Relaxed structures from a DFT study of one Ar atom in amorphous sp²-bonded BN

They can include metastable forms, forms that only their symmetry keeps from distorting, and reference structures, such as a clean host or a free molecule. Many lattices were held, and may come from another functional. Learned potentials proposed many of the starting structures, and made any amorphous part.

A cell of the film (66 B and 66 N atoms), relaxed in r2SCAN+rVV10:
132
Lattice="10.9926 0.2315 -0.1493 0.2331 10.9581 -0.2662 -0.1488 -0.2657 10.8609" pbc="T T T"
N 8.977 0.762 -0.064
N 8.184 7.271 0.119
B 0.245 8.498 0.144
B 8.066 1.863 0.177
N 10.797 7.34 0.263
B 9.473 7.936 0.297
N 9.861 9.341 0.261
B 0.197 5.707 0.493
B 5.286 8.653 0.607
N 3.844 8.812 0.632
B 9.136 10.555 0.555
B 3.066 3.255 0.671
N 7.744 4.7 0.717
B 3.038 0.837 0.787
N 3.896 2.053 0.798
B 8.001 6.128 1.026
N 7.796 2.251 1.511
N 3.352 4.358 1.536
B 6.749 10.512 1.644
B 5.021 2.008 1.738
N 0.947 5.387 1.718
N 6.13 9.143 1.728
B 3.169 9.566 1.682
N 8.172 10.772 1.67
B 7.838 3.653 1.785
B 2.403 5.421 1.803
N 3.145 0.034 1.983
N 5.568 0.65 1.962
N 2.917 6.646 2.335
N 8.33 6.335 2.438
B 8.021 1.197 2.482
B 4.494 4.283 2.458
N 2.285 9.022 2.637
B 4.316 0.459 2.737
B 1.97 7.653 2.734
N 5.114 3.004 2.812
B 4.237 6.716 2.871
B 9.057 5.177 2.968
N 4.953 5.491 3.043
B 0.363 5.993 2.985
B 6.089 8.523 3.021
N 8.395 3.929 3.068
N 10.375 5.348 3.442
B 7.557 6.856 3.521
N 0.826 7.245 3.516
N 4.806 7.916 3.474
N 8.424 1.522 3.822
N 7.307 8.299 3.829
B 8.929 2.887 3.9
B 2.207 9.693 3.913
N 4.443 1.046 4.073
B 5.071 2.37 4.182
B 5.525 5.558 4.391
N 3.54 9.928 4.484
N 6.864 5.92 4.554
B 0.523 8.176 4.636
B 4.134 8.535 4.603
N 0.946 9.572 4.63
B 10.4 4.671 4.723
B 4.543 10.913 4.703
N 9.986 3.264 4.814
B 8.817 0.77 5.025
B 7.727 8.23 5.21
N 10.241 0.881 5.454
N 5.367 2.965 5.508
N 4.578 5.365 5.537
N 8.623 7.087 5.54
B 10.65 2.278 5.628
B 0.557 10.65 5.58
B 7.743 5.913 5.665
B 10.003 6.865 5.688
N 10.968 7.933 5.721
B 6.912 10.339 5.84
N 5.531 10.695 5.765
N 10.43 5.478 5.89
N 4.026 7.87 5.86
N 7.913 0.189 5.997
B 4.512 4.04 6.069
B 3.887 6.437 6.209
N 7.156 8.967 6.282
N 0.726 2.436 6.698
N 8.077 4.986 6.698
B 5.785 2.352 6.806
B 9.507 4.816 6.81
N 1.238 -0.019 6.922
B 4.397 8.777 6.942
B 4.462 0.151 7.2
N 3.641 3.741 7.221
B 0.423 8.01 7.196
B 2.321 9.865 7.187
B 8.552 0.034 7.338
B 1.444 1.343 7.327
N 2.967 6.166 7.324
N 3.755 10.06 7.301
N 4.721 1.536 7.54
N 1.783 8.532 7.465
N 9.262 9.736 7.535
N 6.93 2.83 7.597
B 0.526 3.596 7.605
B 6.766 8.379 7.583
B 2.728 4.764 7.705
B 3.572 2.379 7.784
N 10.129 4.043 7.828
B 7.608 4.129 7.765
N 5.381 8.221 7.866
B 2.621 7.456 8.021
B 9.07 8.396 8.06
N 10.545 8.093 8.24
N 8.672 1.049 8.362
N 2.404 1.696 8.373
N 1.498 4.335 8.393
B 10.449 9.617 8.353
B 7.661 2.048 8.628
N 7.743 7.99 8.593
N 8.187 4.562 9.093
B 9.689 4.555 9.104
B 4.834 7.87 9.144
N 10.963 10.718 9.099
N 3.364 7.758 9.24
B 9.461 0.504 9.521
B 2.058 1.674 9.755
B 1.112 3.98 9.768
B 7.199 7.583 9.937
N 7.473 2.455 9.996
N 10.764 4.713 10.115
B 1.169 10.286 10.097
B 7.653 3.872 10.249
N 5.756 7.823 10.257
B 2.768 8.339 10.425
N 1.938 2.982 10.48
N 1.887 0.425 10.584
N 1.349 8.886 10.592

A cell of the film with one added Ar (1 Ar, 66 B and 66 N atoms), relaxed in r2SCAN+rVV10:
133
Lattice="10.9552 0.1116 -0.0539 0.1115 10.958 -0.0725 -0.0525 -0.0723 10.4392" pbc="T T T"
B 2.186 9.97 0.009
B 9.824 10.359 -0.001
B 6.601 0.479 0.143
Ar 3.39 3.925 0.101
N 9.956 0.874 0.236
N 5.425 1.361 0.201
N 8.114 5.536 0.158
B 8.738 6.927 0.236
B 4.808 6.778 0.353
N 3.332 6.973 0.449
B 0.403 0.751 0.533
N 6.644 3.518 0.586
B 6.791 5.039 0.615
N 10.18 7.087 0.557
B 10.886 8.213 1.14
N 7.647 1.151 1.188
N 5.637 5.833 1.162
N 10.141 9.54 1.211
B 9.139 1.212 1.322
N 2.584 10.141 1.383
B 4.859 1.107 1.538
B 7.334 2.728 1.556
B 2.463 6.923 1.572
N 1.315 7.986 1.614
B 2.382 0.643 1.762
N 0.99 1.145 1.76
N 3.486 1.508 1.892
B 7.126 0.165 2.231
B 1.831 9.272 2.222
N 5.717 0.328 2.436
B 9.528 9.726 2.518
N 9.639 1.48 2.637
B 5.251 5.645 2.605
N 2.847 6.124 2.687
N 8.073 10.1 2.69
B 0.123 1.519 2.818
N 7.863 3.12 2.82
N 2.281 3.606 2.924
B 3.185 4.718 2.863
B 3.198 2.427 3.007
N 4.584 4.446 3.108
B 7.331 9.024 3.34
B 5.247 10.371 3.349
B 8.647 2.107 3.55
N 5.754 6.678 3.517
N 5.927 9.123 3.535
N 1.68 9.594 3.642
N 8.013 7.815 3.731
B 5.11 7.96 3.723
N 10.169 9.085 3.686
B 1.157 3.527 3.802
B 7.181 6.614 3.754
B 7.3 4.027 3.869
B 2.779 6.998 3.864
N 0.576 2.195 3.997
B 9.453 7.877 3.99
N 3.689 8.146 3.986
B 3.14 9.535 4.032
N 4.001 10.665 3.951
B 4.921 3.393 4.069
N 7.835 5.357 4.078
N 3.973 2.323 4.215
B 0.531 9.181 4.38
B 0.472 6.039 4.484
N 10.072 6.645 4.453
N 6.26 3.32 4.612
N 0.561 4.586 4.597
N 1.683 6.836 4.702
B 4.267 0.992 4.858
N 8.205 1.806 4.906
B 6.723 1.99 4.976
B 8.894 5.856 4.975
N 5.874 0.896 5.227
B 0.021 1.885 5.247
N 10.29 0.784 5.621
N 0.735 8.798 5.801
B 0.27 4.214 5.947
B 1.603 7.666 5.898
B 8.896 1.059 5.95
N 3.909 0.59 6.281
N 0.187 2.842 6.278
N 8.758 6.03 6.373
B 5.314 0.425 6.462
B 10.876 0.316 6.835
B 10.105 6.381 6.923
B 10.756 8.895 6.876
N 0.031 5.107 7.071
N 2.084 7.154 7.163
N 8.356 0.757 7.341
B 3.189 6.184 7.346
N 3.119 4.759 7.413
N 10.337 10.131 7.355
B 3.472 1.15 7.493
B 0.641 2.386 7.538
B 4.274 3.831 7.504
B 7.958 5.681 7.511
N 10.559 7.58 7.513
N 4.518 6.695 7.556
N 5.978 0.185 7.737
N 0.777 0.998 7.713
N 3.505 2.6 7.725
N 5.645 4.359 7.661
B 5.651 5.82 7.704
B 7.042 1.151 7.949
B 2.423 3.588 7.931
B 9.165 10.629 8.013
N 6.917 6.528 8.053
B 0.978 7.101 8.072
B 6.877 3.701 8.192
N 4.685 9.215 8.184
N 8.123 4.403 8.276
B 0.177 4.513 8.352
N 2.962 0.191 8.495
N 1.11 3.394 8.496
B 4.785 7.82 8.456
B 3.415 9.753 8.606
B 5.747 10.141 8.57
N 6.699 2.347 8.729
B 1.575 0.407 8.759
B 6.749 7.165 9.342
N 9 9.917 9.308
N 10.286 5.126 9.404
B 8.861 4.84 9.5
N 1.194 6.732 9.457
N 2.56 8.918 9.465
N 5.379 7.39 9.72
B 7.829 9.241 9.792
N 6.646 10.131 9.81
B 2.374 7.534 9.922
N 1.239 10.898 9.942
B 6.044 2.439 10.049
B 10.916 6.278 10.035
N 7.816 7.832 10.121

A cell of the film with one added Ar (1 Ar, 66 B and 66 N atoms), relaxed in r2SCAN+rVV10:
133
Lattice="10.9552 0.1116 -0.0539 0.1115 10.958 -0.0725 -0.0525 -0.0723 10.4392" pbc="T T T"
B 2.253 9.924 -0.009
N 8.051 5.562 0.105
B 9.689 10.384 0.074
B 3.871 1.927 0.178
B 4.73 6.722 0.236
B 8.629 6.982 0.188
N 9.968 0.862 0.327
B 5.727 0.133 0.386
N 3.263 6.925 0.395
B 6.756 5.002 0.549
N 10.074 7.178 0.505
B 0.405 0.654 0.641
N 6.673 3.474 0.573
N 5.59 5.822 1.059
B 10.826 8.247 1.124
N 10.13 9.562 1.25
N 7.724 1.273 1.325
B 9.179 1.271 1.442
N 2.649 10.053 1.37
N 3.249 1.648 1.47
B 2.405 6.925 1.533
B 7.365 2.712 1.588
N 1.261 7.977 1.601
B 2.357 0.561 1.714
Ar 10.425 4.401 1.776
N 5.922 10.852 1.789
N 0.954 0.93 1.927
B 7.234 0.106 2.048
B 1.838 9.23 2.214
B 5.282 5.689 2.508
B 3.16 2.495 2.643
B 9.607 9.756 2.594
N 2.827 6.174 2.664
N 8.172 10.122 2.725
N 9.676 1.489 2.779
N 2.266 3.655 2.84
B 3.164 4.774 2.794
N 7.902 3.167 2.859
B 5.322 10.223 2.934
B 0.15 1.444 2.967
N 4.569 4.513 2.993
B 7.441 9.031 3.328
N 5.842 6.677 3.434
N 6.031 9.112 3.497
B 8.616 2.117 3.611
N 1.77 9.567 3.646
B 7.265 6.625 3.728
N 8.114 7.816 3.735
B 5.208 7.957 3.684
N 4.111 10.677 3.687
N 4.072 2.268 3.755
B 4.944 3.424 3.848
B 1.239 3.506 3.844
N 10.276 9.09 3.76
B 7.33 4.069 3.852
B 2.839 7.03 3.85
N 3.788 8.162 3.945
B 3.244 9.53 3.927
B 9.555 7.869 4.011
N 0.675 2.174 4.097
N 7.888 5.375 4.101
B 4.462 1.019 4.287
N 10.176 6.614 4.447
B 0.655 9.151 4.447
N 6.215 3.372 4.523
B 0.58 6.02 4.516
N 0.72 4.574 4.682
N 1.788 6.842 4.73
N 8.097 1.779 4.962
B 6.628 2.064 4.974
B 8.972 5.857 4.967
N 5.597 1.055 5.264
B 0.105 1.904 5.361
N 10.274 0.858 5.746
N 0.894 8.782 5.892
B 8.848 1.03 5.992
B 0.412 4.213 6.027
B 1.719 7.588 5.977
N 0.353 2.852 6.386
N 8.813 6.045 6.355
B 5.213 1.078 6.659
B 10.143 6.379 6.916
B 10.852 8.906 6.936
B 10.856 0.36 6.965
N 0.061 5.099 7.115
N 2.133 6.9 7.211
N 8.316 0.624 7.345
N 4.339 2.103 7.254
B 3.218 5.859 7.43
N 4.519 6.472 7.384
B 4.466 3.578 7.465
N 5.775 4.249 7.526
B 7.992 5.685 7.473
N 10.615 7.567 7.492
N 10.371 10.113 7.458
B 5.71 5.701 7.579
N 5.886 0.222 7.654
B 0.692 2.423 7.689
N 0.793 1.016 7.829
N 3.23 4.382 7.797
N 4.632 9.092 7.901
B 7.051 1.066 7.974
N 6.907 6.498 7.974
B 7 3.635 8.118
B 0.985 6.974 8.07
B 9.125 10.563 8.072
N 8.183 4.414 8.232
B 4.723 7.691 8.235
N 3.033 0.133 8.436
B 3.641 1.487 8.364
B 0.12 4.541 8.411
B 5.662 10.08 8.374
B 3.431 9.67 8.473
N 6.889 2.302 8.708
N 0.981 3.423 8.729
B 2.429 3.516 8.733
B 1.625 0.396 8.814
B 6.648 7.137 9.254
N 3.172 2.431 9.421
N 10.216 5.226 9.39
N 2.578 8.89 9.395
N 8.789 9.98 9.401
B 8.827 4.885 9.478
N 1.137 6.726 9.477
N 5.245 7.298 9.549
B 7.561 9.275 9.814
N 6.284 10.032 9.764
B 2.338 7.512 9.868
B 6.2 2.349 9.984
B 10.829 6.359 10.023
N 1.217 -0.041 10.086
N 7.649 7.845 10.088
N 5.162 1.358 10.332

A cell of the film with one added Ar (1 Ar, 66 B and 66 N atoms), relaxed in r2SCAN+rVV10:
133
Lattice="10.9552 0.1116 -0.0539 0.1115 10.958 -0.0725 -0.0525 -0.0723 10.4392" pbc="T T T"
B 2.255 9.883 0
N 8.07 5.534 0.135
B 9.708 10.357 0.071
B 3.891 1.919 0.187
B 4.741 6.709 0.229
B 8.642 6.949 0.22
B 5.749 0.104 0.344
N 9.978 0.835 0.338
N 3.276 6.9 0.39
N 10.087 7.127 0.55
N 6.68 3.459 0.579
B 6.766 4.983 0.553
B 0.408 0.606 0.675
N 5.598 5.805 1.047
B 10.839 8.216 1.13
N 10.15 9.533 1.242
N 7.737 1.271 1.32
B 9.188 1.254 1.442
N 2.677 10.022 1.365
N 3.241 1.625 1.455
B 2.41 6.901 1.523
B 7.395 2.708 1.584
N 1.277 7.955 1.581
B 2.376 0.525 1.72
N 5.961 10.812 1.733
B 7.26 0.085 2.021
N 0.968 0.887 1.958
B 1.859 9.195 2.198
B 5.291 5.659 2.495
B 3.135 2.481 2.619
B 9.628 9.736 2.584
N 2.802 6.151 2.66
N 8.193 10.102 2.707
N 9.682 1.464 2.776
N 7.962 3.184 2.844
N 2.232 3.64 2.812
B 3.145 4.755 2.776
B 5.349 10.174 2.858
B 0.149 1.433 2.972
N 4.549 4.497 2.969
B 7.463 9 3.293
N 5.867 6.631 3.426
N 6.052 9.065 3.43
B 8.639 2.117 3.605
N 1.8 9.513 3.625
N 4.156 10.634 3.593
N 4.072 2.245 3.712
B 7.29 6.598 3.727
N 8.134 7.794 3.723
B 5.234 7.915 3.653
B 4.942 3.401 3.808
B 1.207 3.513 3.828
B 7.355 4.059 3.838
B 2.851 7.003 3.847
N 10.295 9.074 3.752
N 3.819 8.122 3.924
B 3.286 9.487 3.874
B 9.57 7.857 4.012
N 0.622 2.203 4.094
N 7.91 5.358 4.125
B 4.481 0.984 4.222
B 0.679 9.116 4.434
N 6.22 3.35 4.467
B 0.593 6.018 4.528
N 10.19 6.611 4.463
N 0.721 4.575 4.693
N 1.813 6.823 4.744
B 6.627 2.047 4.942
N 8.098 1.767 4.951
B 8.992 5.844 4.984
N 5.585 1.047 5.24
B 0.096 1.925 5.379
Ar 2.457 0.439 5.776
N 10.277 0.882 5.785
N 0.898 8.755 5.885
B 8.845 1.026 5.994
B 0.446 4.213 6.048
B 1.737 7.573 5.989
N 0.419 2.847 6.408
N 8.83 6.028 6.373
B 5.22 1.085 6.644
B 10.157 6.367 6.935
B 10.861 8.895 6.932
B 10.83 0.381 7.023
N 0.078 5.089 7.143
N 2.149 6.892 7.227
N 8.316 0.605 7.349
N 4.378 2.107 7.288
B 3.243 5.86 7.435
N 4.545 6.476 7.38
B 4.495 3.582 7.476
N 5.805 4.25 7.523
B 8.015 5.672 7.498
N 10.628 7.558 7.502
N 10.373 10.099 7.456
N 5.89 0.216 7.628
B 5.736 5.704 7.581
B 0.713 2.429 7.729
N 3.261 4.389 7.802
N 0.738 1.029 7.929
N 4.619 9.099 7.897
B 7.053 1.054 7.971
N 6.932 6.491 7.995
B 7.022 3.627 8.127
B 0.993 6.954 8.082
B 9.125 10.542 8.072
B 4.729 7.695 8.234
N 8.206 4.402 8.259
B 5.674 10.071 8.342
B 3.691 1.498 8.419
B 0.149 4.53 8.442
N 3.041 0.154 8.533
B 3.435 9.676 8.508
N 6.902 2.29 8.712
N 1.026 3.431 8.755
B 2.468 3.532 8.751
B 1.613 0.396 8.874
B 6.662 7.132 9.269
N 3.221 2.47 9.449
N 10.244 5.17 9.444
N 2.581 8.863 9.394
N 8.807 9.952 9.4
B 8.85 4.849 9.517
N 1.141 6.697 9.49
N 5.256 7.305 9.55
N 6.308 10.013 9.722
B 7.582 9.248 9.811
B 2.344 7.485 9.867
B 6.213 2.334 9.987
N 1.303 10.853 10.041
B 10.849 6.31 10.067
N 7.665 7.823 10.118
N 5.173 1.334 10.313

A cell of the film with one added Ar (1 Ar, 66 B and 66 N atoms), relaxed in r2SCAN+rVV10:
133
Lattice="10.9552 0.1116 -0.0539 0.1115 10.958 -0.0725 -0.0525 -0.0723 10.4392" pbc="T T T"
B 2.241 9.93 -0.014
N 8.05 5.563 0.145
B 9.678 10.388 0.057
B 3.852 1.943 0.179
B 4.714 6.732 0.243
B 8.625 6.978 0.226
N 9.956 0.867 0.31
B 5.71 0.158 0.4
N 3.248 6.933 0.396
N 10.073 7.152 0.545
B 0.392 0.658 0.63
N 6.66 3.489 0.585
B 6.743 5.01 0.559
N 5.563 5.814 1.049
B 10.82 8.246 1.125
N 10.124 9.564 1.226
N 7.713 1.299 1.314
B 9.166 1.28 1.423
N 2.637 10.061 1.367
N 3.224 1.661 1.468
B 2.386 6.933 1.531
B 7.373 2.736 1.585
N 1.253 7.989 1.597
B 2.34 0.568 1.704
N 5.894 10.921 1.808
N 0.937 0.93 1.919
B 7.212 0.139 2.038
B 1.824 9.239 2.212
B 5.235 5.66 2.491
B 3.098 2.5 2.643
B 9.584 9.758 2.56
N 2.785 6.171 2.659
N 8.141 10.116 2.666
N 9.66 1.489 2.762
N 7.934 3.202 2.849
N 2.188 3.661 2.813
B 3.104 4.769 2.774
B 5.291 10.222 2.911
B 0.13 1.446 2.954
N 4.507 4.487 2.962
B 7.403 8.99 3.189
N 5.798 6.638 3.422
N 5.989 9.064 3.373
B 8.614 2.135 3.6
N 8.092 7.776 3.571
B 5.168 7.925 3.634
N 1.743 9.567 3.647
B 7.236 6.599 3.668
N 10.238 9.085 3.731
N 4.099 10.658 3.698
N 3.996 2.263 3.774
B 4.891 3.407 3.825
B 1.169 3.519 3.827
B 7.307 4.067 3.84
B 2.797 7.019 3.85
B 9.516 7.856 3.939
N 3.756 8.145 3.94
B 3.221 9.517 3.93
N 0.637 2.179 4.089
N 7.844 5.373 4.123
B 4.42 1.015 4.29
N 10.121 6.623 4.44
B 0.616 9.146 4.436
N 6.178 3.351 4.465
B 0.523 6.025 4.511
N 0.644 4.578 4.672
N 1.741 6.835 4.726
N 8.074 1.783 4.946
B 6.601 2.056 4.946
B 8.928 5.864 4.976
N 5.568 1.054 5.262
B 0.072 1.904 5.353
N 10.248 0.854 5.735
N 0.843 8.773 5.883
B 8.825 1.049 5.99
B 0.355 4.215 6.027
B 1.674 7.582 5.974
Ar 7.415 8.884 6.239
N 0.313 2.853 6.379
N 8.778 6.041 6.369
B 5.198 1.095 6.663
B 10.108 6.377 6.935
B 10.812 8.906 6.937
B 10.835 0.357 6.954
N 0.021 5.094 7.134
N 2.101 6.904 7.21
N 4.323 2.122 7.252
N 8.308 0.673 7.358
B 3.2 5.875 7.441
N 4.502 6.491 7.424
B 4.455 3.594 7.466
N 5.766 4.263 7.533
B 7.976 5.684 7.506
N 10.583 7.567 7.505
N 10.341 10.12 7.456
B 5.693 5.714 7.615
N 5.868 0.257 7.678
B 0.677 2.417 7.674
N 0.784 1.009 7.808
N 3.217 4.395 7.795
N 4.631 9.113 7.915
B 7.036 1.097 7.987
N 6.893 6.487 8.03
B 6.992 3.652 8.138
B 0.958 6.976 8.079
B 9.104 10.592 8.074
N 8.18 4.421 8.269
B 4.716 7.715 8.263
N 3.023 0.145 8.434
B 3.632 1.502 8.365
B 0.104 4.525 8.428
B 5.647 10.112 8.398
B 3.421 9.683 8.475
N 6.871 2.324 8.727
N 0.973 3.41 8.713
B 2.417 3.522 8.726
B 1.613 0.399 8.802
B 6.642 7.15 9.293
N 3.163 2.446 9.42
N 2.563 8.895 9.389
N 8.764 9.992 9.395
B 8.828 4.872 9.527
N 10.227 5.18 9.45
N 1.121 6.726 9.486
N 5.239 7.334 9.578
B 7.547 9.285 9.834
N 6.268 10.048 9.787
B 2.322 7.517 9.867
B 6.18 2.366 9.998
N 1.207 -0.033 10.077
B 10.832 6.328 10.065
N 7.647 7.854 10.126
N 5.141 1.376 10.333

A cell of the film (66 B and 66 N atoms), relaxed in r2SCAN+rVV10:
132
Lattice="10.9552 0.1116 -0.0539 0.1115 10.958 -0.0725 -0.0525 -0.0723 10.4392" pbc="T T T"
B 2.188 9.939 0.014
B 9.815 10.349 -0.006
B 6.6 0.47 0.137
N 9.947 0.863 0.236
N 5.424 1.349 0.195
N 8.095 5.53 0.153
B 8.717 6.923 0.238
B 4.779 6.734 0.304
N 3.3 6.9 0.402
B 0.394 0.722 0.534
N 6.629 3.508 0.582
B 6.773 5.027 0.599
N 10.159 7.087 0.564
N 5.608 5.812 1.126
B 10.875 8.212 1.138
N 7.642 1.145 1.187
N 10.127 9.535 1.213
B 9.135 1.207 1.323
N 2.602 10.135 1.381
B 4.857 1.103 1.531
B 7.327 2.721 1.549
B 2.449 6.907 1.545
N 1.313 7.987 1.596
B 2.384 0.639 1.748
N 0.987 1.127 1.754
N 3.482 1.518 1.861
B 7.117 0.167 2.237
B 1.837 9.268 2.215
N 5.709 0.334 2.446
B 9.523 9.729 2.521
N 9.639 1.481 2.636
B 5.243 5.653 2.574
N 2.846 6.136 2.672
N 8.071 10.11 2.703
B 0.123 1.52 2.81
N 7.861 3.119 2.809
B 3.182 4.726 2.821
N 2.275 3.619 2.865
B 3.194 2.442 2.969
N 4.579 4.455 3.079
B 7.333 9.036 3.357
B 5.248 10.392 3.385
B 8.646 2.113 3.547
N 5.757 6.692 3.475
N 5.93 9.14 3.566
N 1.68 9.596 3.632
B 7.18 6.62 3.734
N 8.015 7.82 3.73
B 5.112 7.971 3.712
N 10.17 9.087 3.688
B 1.168 3.538 3.776
B 7.294 4.033 3.85
B 2.783 7.009 3.85
N 0.584 2.209 3.981
B 4.913 3.408 4.046
B 9.456 7.875 3.983
N 3.691 8.159 3.968
B 3.139 9.547 4.033
N 3.995 10.682 3.988
N 7.832 5.362 4.056
N 3.958 2.345 4.189
N 10.081 6.637 4.43
B 0.537 9.18 4.375
B 0.485 6.041 4.477
N 6.251 3.333 4.595
N 0.597 4.59 4.6
N 1.695 6.843 4.698
B 4.247 1.033 4.871
N 8.203 1.82 4.906
B 6.715 2.005 4.97
B 8.901 5.845 4.951
N 5.859 0.917 5.225
B 0.071 1.896 5.251
N 10.303 0.818 5.634
N 0.751 8.801 5.796
B 1.619 7.668 5.897
B 8.903 1.08 5.95
B 0.338 4.212 5.956
N 3.902 0.698 6.321
N 0.31 2.837 6.285
N 8.772 5.998 6.35
B 5.301 0.475 6.474
B 10.88 0.326 6.845
B 10.113 6.359 6.905
B 10.756 8.894 6.859
N 0.048 5.089 7.081
N 2.086 7.143 7.167
N 8.36 0.759 7.339
N 10.335 10.128 7.34
B 3.193 6.183 7.384
B 7.97 5.671 7.495
N 4.54 6.701 7.478
N 10.552 7.57 7.477
B 3.479 1.182 7.575
B 0.685 2.38 7.568
N 3.122 4.775 7.617
N 5.977 0.195 7.734
N 0.782 0.987 7.741
B 4.275 3.849 7.653
N 5.651 4.364 7.693
B 5.666 5.825 7.672
B 7.049 1.153 7.949
N 3.524 2.614 7.923
N 6.934 6.533 8.025
B 9.165 10.623 8.004
B 2.428 3.594 8.116
B 0.961 7.092 8.056
B 6.883 3.699 8.201
N 4.692 9.212 8.157
N 8.13 4.398 8.268
B 0.163 4.505 8.372
B 4.793 7.812 8.405
N 2.963 0.174 8.527
N 1.084 3.382 8.57
B 3.426 9.736 8.615
B 5.749 10.139 8.555
N 6.707 2.344 8.732
B 1.569 0.37 8.779
B 6.74 7.153 9.321
N 9 9.903 9.297
N 10.264 5.137 9.404
N 1.155 6.745 9.444
B 8.847 4.84 9.498
N 2.581 8.893 9.47
N 5.357 7.359 9.678
B 7.824 9.232 9.781
N 6.644 10.125 9.8
B 2.357 7.508 9.898
N 1.211 10.84 9.946
B 6.036 2.428 10.045
B 10.89 6.288 10.032
N 7.797 7.825 10.113

A cell of the film (66 B and 66 N atoms), relaxed in r2SCAN+rVV10:
132
Lattice="10.9552 0.1116 -0.0539 0.1115 10.958 -0.0725 -0.0525 -0.0723 10.4392" pbc="T T T"
B 2.254 9.924 -0.017
N 8.066 5.549 0.138
B 9.688 10.376 0.061
B 3.877 1.929 0.176
B 4.739 6.727 0.248
B 8.643 6.965 0.218
N 9.965 0.854 0.312
B 5.73 0.127 0.385
N 3.273 6.933 0.402
N 10.09 7.142 0.544
B 0.404 0.653 0.621
N 6.671 3.475 0.575
B 6.761 5.001 0.562
N 5.596 5.826 1.069
B 10.83 8.241 1.13
N 10.121 9.553 1.24
N 7.725 1.284 1.327
B 9.181 1.275 1.426
N 2.653 10.065 1.362
N 3.249 1.665 1.468
B 2.408 6.944 1.534
B 7.384 2.728 1.583
N 1.268 7.995 1.595
B 2.361 0.572 1.702
N 5.92 10.863 1.791
N 0.956 0.936 1.905
B 7.232 0.116 2.049
B 1.838 9.246 2.209
B 5.269 5.695 2.515
B 3.127 2.516 2.635
B 9.6 9.753 2.585
N 2.812 6.194 2.667
N 8.167 10.126 2.721
N 9.685 1.506 2.755
N 7.953 3.213 2.838
N 2.221 3.679 2.807
B 3.134 4.792 2.784
B 0.154 1.457 2.941
B 5.313 10.232 2.933
N 4.536 4.525 2.989
B 7.429 9.038 3.327
N 5.825 6.681 3.446
N 6.018 9.117 3.491
B 8.638 2.147 3.592
N 1.761 9.576 3.643
B 7.249 6.635 3.746
N 8.098 7.827 3.748
B 5.194 7.964 3.691
N 4.101 10.687 3.684
N 4.031 2.285 3.761
B 4.922 3.431 3.83
B 1.2 3.525 3.821
B 7.336 4.084 3.832
N 10.27 9.091 3.755
B 2.825 7.038 3.857
B 3.234 9.54 3.929
B 9.539 7.879 4.019
N 3.775 8.171 3.958
N 0.668 2.183 4.079
N 7.87 5.39 4.126
B 4.442 1.035 4.279
B 0.648 9.149 4.444
N 6.211 3.367 4.465
B 0.557 6.027 4.519
N 10.157 6.629 4.46
N 0.673 4.579 4.672
N 1.777 6.832 4.738
N 8.1 1.789 4.936
B 6.628 2.068 4.939
B 8.961 5.867 4.984
N 5.592 1.068 5.246
B 0.101 1.901 5.341
N 10.272 0.852 5.722
N 0.887 8.77 5.891
B 8.847 1.034 5.969
B 0.386 4.209 6.027
B 1.712 7.576 5.985
N 0.345 2.845 6.372
N 8.812 6.04 6.375
B 5.222 1.077 6.645
B 10.856 0.347 6.939
B 10.141 6.369 6.94
B 10.849 8.895 6.938
N 0.051 5.082 7.137
N 2.132 6.889 7.219
N 8.32 0.632 7.328
N 4.353 2.099 7.252
B 3.225 5.854 7.438
N 4.527 6.468 7.405
N 10.362 10.107 7.44
B 4.481 3.574 7.465
N 5.791 4.245 7.53
B 8.001 5.678 7.501
N 10.619 7.558 7.509
N 5.896 0.217 7.641
B 5.719 5.698 7.596
B 0.703 2.404 7.666
N 0.807 0.995 7.796
N 3.241 4.375 7.793
N 4.643 9.087 7.905
B 7.057 1.066 7.966
N 6.916 6.49 8.001
B 7.016 3.631 8.132
B 0.988 6.96 8.086
B 9.122 10.564 8.055
B 4.735 7.689 8.249
N 8.198 4.41 8.265
N 3.044 0.127 8.432
B 3.659 1.48 8.363
B 0.129 4.51 8.431
B 5.673 10.079 8.37
B 3.44 9.664 8.473
N 6.898 2.294 8.714
N 0.997 3.391 8.713
B 2.441 3.502 8.724
B 1.631 0.382 8.793
B 6.662 7.135 9.277
N 3.19 2.429 9.416
N 2.58 8.884 9.39
N 8.791 9.973 9.385
B 8.848 4.859 9.522
N 10.249 5.166 9.451
N 1.145 6.708 9.493
N 5.259 7.305 9.565
B 7.571 9.266 9.817
N 6.293 10.027 9.764
B 2.343 7.507 9.871
B 6.203 2.342 9.988
N 1.215 -0.045 10.067
B 10.852 6.315 10.068
N 7.668 7.837 10.113
N 5.164 1.349 10.326
